Relaxed crystal structures

Pd6AuHg (C2/m), relaxed in r2SCAN:
{"group": "C2/m", "cell": {"a": 8.993, "b": 3.958, "c": 7.923, "beta": 116.12}, "sites": [["Pd", "4i", 0.2495, 0, 0.3728], ["Pd", "4i", 0.2505, 0, 0.8768], ["Pd", "4i", 0.4991, 0, 0.7515], ["Au", "2a", 0, 0, 0], ["Hg", "2c", 0, 0, 0.5]]}

Pd5HgP (P4/mmm), relaxed in r2SCAN:
{"group": "P4/mmm", "cell": {"a": 3.947, "c": 7.036}, "sites": [["Pd", "1a", 0, 0, 0], ["Pd", "4i", 0, 0.5, 0.3029], ["Hg", "1c", 0.5, 0.5, 0], ["P", "1b", 0, 0, 0.5]]}

Ac2Pd5Au (P4/mmm), relaxed in r2SCAN:
{"group": "P4/mmm", "cell": {"a": 4.38, "c": 8.409}, "sites": [["Ac", "1a", 0, 0, 0], ["Ac", "1b", 0, 0, 0.5], ["Au", "1c", 0.5, 0.5, 0], ["Pd", "1d", 0.5, 0.5, 0.5], ["Pd", "4i", 0, 0.5, 0.2495]]}

AcPd4Au (Cmmm), relaxed in r2SCAN:
{"group": "Cmmm", "cell": {"a": 5.437, "b": 9.509, "c": 4.519}, "sites": [["Ac", "2a", 0, 0, 0], ["Pd", "4i", 0, 0.327, 0], ["Pd", "4f", 0.25, 0.25, 0.5], ["Au", "2c", 0.5, 0, 0.5]]}

Pd6AuAl (C2/m), relaxed in r2SCAN:
{"group": "C2/m", "cell": {"a": 8.8, "b": 3.936, "c": 7.734, "beta": 116.04}, "sites": [["Pd", "4i", 0.2461, 0, 0.3776], ["Pd", "4i", 0.2464, 0, 0.8663], ["Pd", "4i", 0.5017, 0, 0.7372], ["Au", "2a", 0, 0, 0], ["Al", "2c", 0, 0, 0.5]]}

Pd8AuAl (P4/m), relaxed in r2SCAN:
{"group": "P4/m", "cell": {"a": 6.148, "c": 3.969}, "sites": [["Al", "1a", 0, 0, 0], ["Au", "1d", 0.5, 0.5, 0.5], ["Pd", "4j", 0.1943, 0.3861, 0], ["Pd", "4k", 0.7049, 0.9045, 0.5]]}

TcPd6Au (C2/m), relaxed in PBEsol:
{"group": "C2/m", "cell": {"a": 8.719, "b": 3.863, "c": 7.805, "beta": 116.55}, "sites": [["Pd", "4i", 0.251, 0, 0.3805], ["Pd", "4i", 0.2475, 0, 0.8684], ["Pd", "4i", 0.5026, 0, 0.7389], ["Au", "2a", 0, 0, 0], ["Tc", "2c", 0, 0, 0.5]]}

Pd6HgAl (Fm-3m), relaxed in r2SCAN:
{"group": "Fm-3m", "cell": {"a": 7.894}, "sites": [["Al", "4a", 0, 0, 0], ["Hg", "4b", 0.5, 0.5, 0.5], ["Pd", "24d", 0, 0.25, 0.25]]}

Pd6AuAl (I41/amd), relaxed in r2SCAN:
{"group": "I4_1/amd", "origin": 1, "cell": {"a": 5.57, "c": 15.508}, "sites": [["Al", "4a", 0, 0, 0], ["Au", "4b", 0, 0, 0.5], ["Pd", "8e", 0, 0, 0.251], ["Pd", "16f", 0.2428, 0.25, 0.125]]}

Pd6AuAl (P4/mmm), relaxed in r2SCAN:
{"group": "P4/mmm", "cell": {"a": 3.972, "c": 7.621}, "sites": [["Pd", "1a", 0, 0, 0], ["Pd", "1d", 0.5, 0.5, 0.5], ["Pd", "4i", 0, 0.5, 0.2373], ["Au", "1b", 0, 0, 0.5], ["Al", "1c", 0.5, 0.5, 0]]}

Pd6AuAl (Cmcm), relaxed in r2SCAN:
{"group": "Cmcm", "cell": {"a": 7.388, "b": 16.14, "c": 4.033}, "sites": [["Pd", "4c", 0, 0.0576, 0.25], ["Pd", "4c", 0, 0.3068, 0.25], ["Pd", "8g", 0.2169, 0.4427, 0.25], ["Pd", "8g", 0.2419, 0.6837, 0.25], ["Au", "4c", 0, 0.8207, 0.25], ["Al", "4c", 0, 0.5725, 0.25]]}
